Relaxed structures from a DFT study of interstitial Au in SiC (P63mc)

They can include metastable forms and reference structures, such as a clean host or a free molecule. Learned potentials proposed many of the starting structures, and made any amorphous part.

A periodic cell (AuC200Si200, charge -1), relaxed in r2SCAN:
401
Lattice="15.3893 0 0 -7.6947 13.3275 0 0 0 20.1545" pbc="T T T"
Si -0.001 0 -0.001
Si 3.077 0 -0.002
Si 1.538 2.666 -0.002
Si 0 5.333 0
Si 3.074 5.333 -0.002
Si -1.537 7.998 0.003
Si 1.537 7.998 0.001
Si 4.612 7.999 0.001
Si -3.077 10.662 0
Si 0 10.661 0.001
Si 3.076 10.662 0.001
Si 6.153 10.664 -0.001
Si -1.539 13.324 -0.002
Si 1.539 13.323 0.001
Si 4.616 13.325 -0.001
C 0 0.001 1.887
C 3.078 0.001 1.885
C -1.536 2.664 1.882
C 1.539 2.666 1.885
C 4.612 2.664 1.874
C 7.693 2.663 1.881
C 10.776 2.663 1.878
C -3.075 5.332 1.882
C 0.002 5.332 1.885
C 3.073 5.333 1.882
C 6.152 5.332 1.881
C 9.234 5.332 1.88
C -4.616 7.999 1.882
C -1.537 7.998 1.888
C 1.538 7.998 1.889
C 4.613 8 1.885
C 7.693 8.002 1.878
C -6.156 10.667 1.882
C -3.076 10.664 1.885
C 0 10.662 1.889
C 3.077 10.662 1.889
C 6.154 10.665 1.885
C -1.54 13.324 1.882
C 1.539 13.323 1.885
C 4.618 13.325 1.885
Si 0.001 1.778 2.518
Si 3.078 1.778 2.516
Si 6.149 1.774 2.504
Si 9.237 1.774 2.507
Si 12.316 1.775 2.51
Si -1.536 4.441 2.512
Si 1.538 4.442 2.517
Si 4.61 4.439 2.504
Si 7.694 4.443 2.509
Si 10.774 4.441 2.507
Si -3.078 7.109 2.515
Si -0.001 7.108 2.52
Si 3.077 7.109 2.518
Si 6.154 7.114 2.507
Si 9.232 7.111 2.507
Si -4.617 9.778 2.512
Si -1.54 9.774 2.52
Si 1.538 9.774 2.521
Si 4.617 9.775 2.519
Si 7.695 9.779 2.51
Si -6.155 12.441 2.518
Si -3.079 12.439 2.517
Si 0 12.439 2.518
Si 3.079 12.439 2.519
Si 6.157 12.44 2.518
C 0.004 1.777 4.412
C 3.079 1.778 4.41
C 6.143 1.77 4.386
C 9.241 1.771 4.392
C 12.322 1.772 4.398
C -1.531 4.438 4.398
C 1.538 4.442 4.409
C 4.603 4.436 4.386
C 7.692 4.442 4.397
C 10.779 4.437 4.391
C -3.078 7.109 4.404
C -0.001 7.108 4.414
C 3.077 7.109 4.413
C 6.154 7.119 4.392
C 9.231 7.118 4.391
C -4.617 9.784 4.398
C -1.54 9.774 4.414
C 1.539 9.774 4.416
C 4.617 9.777 4.413
C 7.696 9.786 4.398
C -6.154 12.444 4.412
C -3.08 12.439 4.409
C 0 12.439 4.413
C 3.08 12.439 4.413
C 6.158 12.441 4.412
Si 0.003 0.002 5.037
Si 3.08 0.004 5.037
Si 6.152 0 5.03
Si 9.236 0.001 5.035
Si 12.315 0.001 5.036
Si 7.686 2.646 4.99
Si -1.534 2.666 5.033
Si 1.542 2.666 5.037
Si 4.619 2.667 5.033
Si 10.785 2.66 5.012
Si -3.07 5.324 5.019
Si 0 5.329 5.034
Si 3.075 5.329 5.03
Si 6.134 5.334 4.99
Si 9.246 5.339 5.014
Si -4.619 8.008 5.019
Si -1.543 7.995 5.04
Si 1.538 7.996 5.039
Si 4.619 7.999 5.035
Si 7.695 8.011 5.012
Si -6.154 10.667 5.033
Si -3.081 10.664 5.034
Si -0.001 10.662 5.039
Si 3.079 10.664 5.038
Si 6.158 10.666 5.036
C 7.685 2.601 6.843
C 6.094 5.356 6.843
C 0.004 0.003 6.926
C 3.084 0.007 6.927
C 12.317 -0.001 6.924
C 10.796 2.649 6.887
C -1.532 2.665 6.923
C 1.547 2.668 6.927
C 4.638 2.679 6.925
C -3.052 5.319 6.886
C 0.003 5.329 6.92
C 3.064 5.33 6.92
C 9.275 5.356 6.886
C -4.615 8.026 6.886
C -1.541 7.996 6.928
C 1.538 7.997 6.928
C 4.612 8.008 6.926
C 7.691 8.026 6.887
C -6.154 10.669 6.923
C -3.079 10.667 6.92
C -0.001 10.662 6.928
C 3.079 10.664 6.926
C 6.157 10.668 6.924
C -1.547 13.317 6.92
C 1.546 13.319 6.926
Si 9.215 3.504 7.448
Si 7.641 6.23 7.448
Si 7.689 0.865 7.533
Si 6.234 3.6 7.514
Si 12.31 3.558 7.542
Si 4.593 6.227 7.533
Si 10.818 6.247 7.506
Si 9.236 8.883 7.542
Si 1.543 0.892 7.554
Si 4.625 0.904 7.55
Si 10.78 0.888 7.555
Si 13.853 0.891 7.555
Si 0.004 3.555 7.555
Si 3.095 3.555 7.55
Si -1.536 6.213 7.559
Si 1.532 6.216 7.554
Si -3.083 8.892 7.559
Si -0.004 8.883 7.558
Si 3.076 8.89 7.556
Si 6.159 8.892 7.555
Si -1.546 11.547 7.554
Si 1.542 11.547 7.556
Si -4.614 11.555 7.555
Si 4.62 11.553 7.556
Si 7.698 11.553 7.555
Si 7.906 4.565 9.075
C 9.188 3.248 9.337
C 7.406 6.334 9.337
C 11.053 6.382 9.296
C 7.664 0.786 9.444
C 12.307 3.559 9.445
C 4.512 6.245 9.444
C 9.235 8.88 9.445
C 1.542 0.891 9.453
C 4.628 0.902 9.456
C 10.786 0.873 9.458
C 13.854 0.889 9.453
C 0.007 3.553 9.453
C 3.094 3.558 9.456
C 6.211 3.586 9.468
C -1.486 6.216 9.455
C 1.527 6.221 9.452
C -3.056 8.934 9.455
C 0.002 8.887 9.454
C 3.069 8.895 9.453
C 6.149 8.906 9.458
C -1.544 11.54 9.452
C 1.542 11.539 9.453
C -4.615 11.559 9.453
C 4.618 11.552 9.453
C 7.697 11.554 9.453
Si 0.001 0.002 10.075
Si 3.077 0.005 10.076
Si 1.543 2.663 10.076
Si 4.619 2.668 10.105
Si 10.783 2.658 10.09
Si 13.845 2.67 10.073
Si 0.009 5.331 10.079
Si 3.03 5.334 10.082
Si -3.047 5.356 10.062
Si -4.581 8.012 10.062
Si -1.54 7.997 10.071
Si 1.534 7.998 10.075
Si 4.602 8.023 10.076
Si 7.693 8.01 10.09
Si -3.074 10.671 10.079
Si -0.002 10.658 10.075
Si 3.08 10.664 10.076
Si 6.154 10.67 10.077
Si 9.234 10.657 10.073
Si -1.56 13.286 10.082
Si 1.554 13.302 10.076
Si 4.623 13.323 10.077
Si 7.705 2.463 10.152
Si 5.985 5.443 10.152
Au 9.521 5.498 10.362
C 0.001 0.001 11.967
C 3.078 0.001 11.969
C 12.314 0 11.969
C 7.69 2.64 12
C -1.54 2.669 11.968
C 1.539 2.666 11.969
C 4.617 2.666 11.987
C 10.772 2.667 11.984
C -3.071 5.335 11.978
C 0.003 5.33 11.971
C 3.066 5.33 11.974
C 6.131 5.341 12
C -4.611 8.002 11.978
C -1.539 7.997 11.967
C 1.538 7.997 11.967
C 4.614 8 11.971
C 7.695 7.996 11.984
C -6.154 10.661 11.968
C -3.078 10.666 11.971
C -0.001 10.662 11.967
C 3.078 10.663 11.968
C 6.156 10.665 11.969
C -1.546 13.319 11.974
C 1.54 13.325 11.971
C 9.207 5.317 12.378
Si -0.004 1.778 12.596
Si 3.071 1.774 12.605
Si 6.147 1.76 12.622
Si 9.247 1.771 12.623
Si 12.311 1.779 12.602
Si 1.53 4.442 12.605
Si 4.597 4.445 12.622
Si -1.543 4.45 12.601
Si -3.08 7.107 12.603
Si -0.004 7.108 12.596
Si 3.074 7.111 12.6
Si 6.157 7.124 12.623
Si -4.613 9.768 12.601
Si -1.542 9.771 12.596
Si 1.538 9.774 12.596
Si 4.617 9.778 12.599
Si 7.695 9.773 12.602
Si -6.157 12.436 12.596
Si -3.083 12.433 12.605
Si 0 12.435 12.6
Si 3.081 12.439 12.599
Si 6.156 12.44 12.599
Si 7.675 4.432 12.659
Si 10.781 4.443 12.662
Si 9.237 7.116 12.662
C -0.001 1.777 14.493
C 3.074 1.775 14.499
C 6.148 1.767 14.509
C 9.234 1.778 14.514
C 12.315 1.772 14.5
C -1.533 4.441 14.501
C 1.536 4.442 14.5
C 4.604 4.441 14.509
C -3.081 7.107 14.507
C -0.001 7.108 14.494
C 3.076 7.109 14.497
C 6.157 7.109 14.514
C -4.616 9.78 14.501
C -1.54 9.773 14.494
C 1.538 9.774 14.493
C 4.616 9.774 14.496
C 7.691 9.78 14.5
C -6.157 12.44 14.493
C -3.081 12.438 14.5
C -0.001 12.438 14.497
C 3.077 12.439 14.496
C 6.155 12.44 14.495
C 7.649 4.417 14.553
C 10.807 4.422 14.558
C 9.232 7.149 14.558
Si -0.001 0 15.115
Si 9.233 -0.001 15.123
Si 12.313 -0.001 15.118
Si -1.539 2.666 15.118
Si 1.535 2.665 15.119
Si 4.611 2.663 15.125
Si 7.684 2.657 15.145
Si 10.783 2.661 15.143
Si -3.069 5.328 15.14
Si -0.002 5.331 15.119
Si 3.07 5.333 15.123
Si 6.142 5.327 15.145
Si 9.231 5.33 15.104
Si -4.615 8.006 15.14
Si -1.543 7.995 15.118
Si 1.536 7.997 15.116
Si 4.615 7.998 15.123
Si 7.695 8.009 15.143
Si -6.156 10.663 15.118
Si -3.079 10.661 15.119
Si -0.002 10.66 15.116
Si 3.077 10.662 15.116
Si 6.155 10.665 15.118
Si -4.62 13.325 15.119
Si -1.542 13.321 15.123
C -0.001 0 17.005
C 3.076 -0.001 17.007
C -1.539 2.665 17.008
C 1.537 2.665 17.007
C 4.614 2.665 17.011
C 7.692 2.656 17.026
C 10.773 2.656 17.026
C -3.071 5.335 17.024
C -0.001 5.333 17.009
C 3.074 5.333 17.01
C 6.146 5.335 17.026
C 9.23 5.33 17.009
C -4.611 8.002 17.024
C -1.537 7.998 17.009
C 1.537 7.998 17.006
C 4.612 7.999 17.011
C 7.686 8.003 17.026
C -6.157 10.663 17.008
C -3.077 10.662 17.009
C 0 10.661 17.006
C 3.076 10.662 17.006
C 6.153 10.663 17.008
C -1.54 13.324 17.01
C 1.538 13.323 17.011
C 4.616 13.326 17.008
Si 1.537 0.888 17.636
Si 4.615 0.886 17.637
Si 7.694 0.883 17.645
Si 10.772 0.884 17.644
Si 13.849 0.888 17.635
Si -0.002 3.555 17.636
Si 3.074 3.555 17.637
Si 6.154 3.554 17.643
Si 9.233 3.555 17.64
Si 12.312 3.555 17.642
Si -1.537 6.223 17.644
Si 1.536 6.222 17.637
Si 4.611 6.223 17.645
Si 7.694 6.22 17.64
Si 10.771 6.219 17.639
Si -3.075 8.886 17.644
Si -0.001 8.885 17.637
Si 3.074 8.886 17.637
Si 6.151 8.888 17.644
Si 9.234 8.886 17.642
Si -4.617 11.55 17.636
Si -1.539 11.548 17.637
Si 1.538 11.548 17.637
Si 4.615 11.55 17.636
Si 7.693 11.551 17.635
C 1.538 0.889 19.53
C 4.616 0.886 19.529
C 7.694 0.884 19.535
C 10.772 0.883 19.535
C 13.85 0.888 19.53
C 0 3.555 19.53
C 3.075 3.556 19.529
C 6.153 3.553 19.533
C 9.233 3.553 19.533
C 12.313 3.554 19.533
C -1.536 6.223 19.536
C 1.537 6.222 19.53
C 4.612 6.223 19.535
C 7.693 6.221 19.533
C 10.772 6.22 19.533
C -3.075 8.887 19.536
C 0 8.886 19.532
C 3.074 8.887 19.531
C 6.15 8.888 19.535
C 9.234 8.888 19.533
C -1.538 11.548 19.53
C 1.538 11.548 19.531
C 4.614 11.55 19.53
C -4.616 11.551 19.53
C 7.693 11.552 19.53
Si 4.614 2.664 20.148
Si 10.773 2.664 20.15
Si 7.693 7.999 20.15
Si -1.538 2.665 20.152
Si 7.694 2.664 20.152
Si -3.077 5.332 20.152
Si 6.154 5.333 20.152
Si 9.233 5.331 20.152
Si -4.616 7.997 20.152
Si -6.156 10.664 20.152
